Relaxed structures: YPt5Al2

Films of YPt5Al2 with (100) faces were cut to different thicknesses. Each has the bulk's composition, and bare surfaces. The in-plane lattice was held at the bulk's, and all atoms relaxed.

The (100) surface of YPt5Al2 (I4/mmm), 4.1 Å film, relaxed in r2SCAN:
16
Lattice="15.0874 0 0 0 4.0917 0 0 0 15.0354" pbc="T T F"
Al 3.818 2.046 6.32
Al 11.269 2.046 6.32
Y 7.544 2.046 6.372
Pt 2.278 0 6.536
Pt 12.81 0 6.536
Pt 5.253 0 6.634
Pt 9.834 0 6.634
Pt 0 2.046 6.903
Pt 7.544 0 8.133
Pt 2.291 2.046 8.401
Pt 12.797 2.046 8.401
Pt 5.266 2.046 8.5
Pt 9.821 2.046 8.5
Y 0 0 8.664
Al 3.726 0 8.716
Al 11.362 0 8.716

The (100) surface of YPt5Al2 (I4/mmm), 4.1 Å film, relaxed in PBEsol:
16
Lattice="14.9922 0 0 0 4.0709 0 0 0 15.0354" pbc="T T F"
Al 3.74 2.035 6.307
Y 7.496 2.035 6.338
Al 11.253 2.035 6.307
Pt 2.167 0 6.6
Pt 5.188 0 6.605
Pt 9.804 0 6.605
Pt 12.825 0 6.6
Pt 0 2.035 6.937
Pt 7.496 0 8.099
Pt 2.308 2.035 8.43
Pt 5.329 2.035 8.435
Pt 9.663 2.035 8.435
Pt 12.684 2.035 8.43
Y 0 0 8.697
Al 3.756 0 8.728
Al 11.236 0 8.728

The (100) surface of YPt5Al2 (I4/mmm), 6.1 Å film, relaxed in r2SCAN:
24
Lattice="15.0874 0 0 0 4.0917 0 0 0 17.0708" pbc="T T F"
Al 3.769 2.046 6.357
Al 11.318 2.046 6.357
Pt 2.297 0 6.506
Pt 12.79 0 6.506
Y 7.544 2.046 6.454
Pt 5.3 0 6.633
Pt 9.787 0 6.633
Pt 0 2.046 6.616
Y 0 0 8.535
Al 3.701 0 8.535
Pt 7.544 0 8.535
Al 11.386 0 8.535
Pt 2.206 2.046 8.535
Pt 5.455 2.046 8.535
Pt 9.632 2.046 8.535
Pt 12.881 2.046 8.535
Pt 5.3 0 10.437
Pt 9.787 0 10.437
Pt 0 2.046 10.454
Pt 2.297 0 10.565
Pt 12.79 0 10.565
Y 7.544 2.046 10.617
Al 3.769 2.046 10.714
Al 11.318 2.046 10.714

The (100) surface of YPt5Al2 (I4/mmm), 6.1 Å film, relaxed in PBEsol:
24
Lattice="14.9922 0 0 0 4.0709 0 0 0 17.0708" pbc="T T F"
Al 3.722 2.035 6.348
Al 11.27 2.035 6.348
Pt 2.23 0 6.525
Pt 12.763 0 6.525
Y 7.496 2.035 6.462
Pt 5.268 0 6.65
Pt 9.724 0 6.65
Pt 0 2.035 6.616
Y 0 0 8.535
Al 3.668 0 8.535
Pt 7.496 0 8.535
Al 11.324 0 8.535
Pt 2.173 2.035 8.535
Pt 5.447 2.035 8.535
Pt 9.545 2.035 8.535
Pt 12.819 2.035 8.535
Pt 5.268 0 10.421
Pt 9.724 0 10.421
Pt 2.23 0 10.546
Pt 12.763 0 10.546
Pt 0 2.035 10.455
Y 7.496 2.035 10.609
Al 3.722 2.035 10.723
Al 11.27 2.035 10.723

The (100) surface of YPt5Al2 (I4/mmm), 8.1 Å film, relaxed in r2SCAN:
32
Lattice="15.0874 0 0 0 4.0917 0 0 0 19.1062" pbc="T T F"
Al 3.735 2.046 6.301
Al 11.352 2.046 6.301
Y 7.544 2.046 6.369
Pt 2.276 0 6.567
Pt 5.257 0 6.589
Pt 9.831 0 6.589
Pt 12.811 0 6.567
Pt 0 2.046 6.654
Pt 7.544 0 8.282
Y 0 0 8.521
Pt 5.414 2.046 8.514
Pt 9.674 2.046 8.514
Al 3.76 0 8.572
Al 11.327 0 8.572
Pt 2.191 2.046 8.551
Pt 12.896 2.046 8.551
Al 3.783 2.046 10.534
Al 11.304 2.046 10.534
Pt 2.13 0 10.592
Pt 5.352 0 10.556
Pt 9.735 0 10.556
Pt 12.957 0 10.592
Y 7.544 2.046 10.586
Pt 0 2.046 10.824
Pt 7.544 0 12.452
Pt 2.287 2.046 12.518
Pt 5.267 2.046 12.539
Pt 9.82 2.046 12.539
Pt 12.8 2.046 12.518
Y 0 0 12.737
Al 3.808 0 12.805
Al 11.279 0 12.805

The (100) surface of YPt5Al2 (I4/mmm), 8.1 Å film, relaxed in PBEsol:
32
Lattice="14.9922 0 0 0 4.0709 0 0 0 19.1062" pbc="T T F"
Al 3.682 2.035 6.305
Al 11.31 2.035 6.305
Y 7.496 2.035 6.381
Pt 2.208 0 6.598
Pt 5.222 0 6.601
Pt 9.77 0 6.601
Pt 12.784 0 6.598
Pt 0 2.035 6.674
Pt 7.496 0 8.293
Y 0 0 8.549
Pt 5.395 2.035 8.502
Pt 9.597 2.035 8.502
Al 3.728 0 8.574
Al 11.265 0 8.574
Pt 2.155 2.035 8.572
Pt 12.837 2.035 8.572
Pt 5.341 0 10.534
Pt 9.651 0 10.534
Al 3.769 2.035 10.532
Al 11.224 2.035 10.532
Pt 2.101 0 10.604
Pt 12.891 0 10.604
Y 7.496 2.035 10.557
Pt 0 2.035 10.813
Pt 7.496 0 12.432
Pt 2.274 2.035 12.505
Pt 5.288 2.035 12.508
Pt 9.704 2.035 12.508
Pt 12.718 2.035 12.505
Y 0 0 12.725
Al 3.814 0 12.801
Al 11.178 0 12.801

The (100) surface of YPt5Al2 (I4/mmm), 10.2 Å film, relaxed in r2SCAN:
40
Lattice="15.0874 0 0 0 4.0917 0 0 0 21.1417" pbc="T T F"
Al 3.773 2.046 6.288
Al 11.314 2.046 6.288
Y 7.544 2.046 6.407
Pt 2.315 0 6.525
Pt 12.773 0 6.525
Pt 5.288 0 6.613
Pt 9.8 0 6.613
Pt 0 2.046 6.576
Y 0 0 8.428
Pt 7.544 0 8.362
Pt 2.199 2.046 8.523
Pt 12.889 2.046 8.523
Al 3.758 0 8.557
Al 11.33 0 8.557
Pt 5.408 2.046 8.565
Pt 9.68 2.046 8.565
Pt 2.147 0 10.571
Pt 5.373 0 10.571
Pt 9.715 0 10.571
Pt 12.941 0 10.571
Pt 0 2.046 10.571
Al 3.721 2.046 10.571
Y 7.544 2.046 10.571
Al 11.366 2.046 10.571
Al 3.758 0 12.584
Al 11.33 0 12.584
Pt 2.199 2.046 12.619
Pt 5.408 2.046 12.577
Pt 9.68 2.046 12.577
Pt 12.889 2.046 12.619
Y 0 0 12.714
Pt 7.544 0 12.78
Pt 5.288 0 14.529
Pt 9.8 0 14.529
Pt 2.315 0 14.616
Pt 12.773 0 14.616
Pt 0 2.046 14.566
Y 7.544 2.046 14.734
Al 3.773 2.046 14.854
Al 11.314 2.046 14.854

The (100) surface of YPt5Al2 (I4/mmm), 10.2 Å film, relaxed in PBEsol:
40
Lattice="14.9922 0 0 0 4.0709 0 0 0 21.1417" pbc="T T F"
Al 3.731 2.035 6.291
Al 11.261 2.035 6.291
Y 7.496 2.035 6.428
Pt 2.257 0 6.556
Pt 5.257 0 6.634
Pt 9.735 0 6.634
Pt 12.735 0 6.556
Pt 0 2.035 6.6
Pt 7.496 0 8.382
Y 0 0 8.452
Pt 2.167 2.035 8.537
Pt 12.825 2.035 8.537
Al 3.733 0 8.568
Al 11.26 0 8.568
Pt 5.395 2.035 8.569
Pt 9.597 2.035 8.569
Pt 2.113 0 10.571
Pt 5.361 0 10.571
Pt 9.631 0 10.571
Pt 12.879 0 10.571
Pt 0 2.035 10.571
Al 3.705 2.035 10.571
Y 7.496 2.035 10.571
Al 11.287 2.035 10.571
Al 3.733 0 12.573
Al 11.26 0 12.573
Pt 2.167 2.035 12.605
Pt 5.395 2.035 12.573
Pt 9.597 2.035 12.573
Pt 12.825 2.035 12.605
Y 0 0 12.69
Pt 7.496 0 12.76
Pt 5.257 0 14.508
Pt 9.735 0 14.508
Pt 0 2.035 14.541
Pt 2.257 0 14.586
Pt 12.735 0 14.586
Y 7.496 2.035 14.714
Al 3.731 2.035 14.851
Al 11.261 2.035 14.851
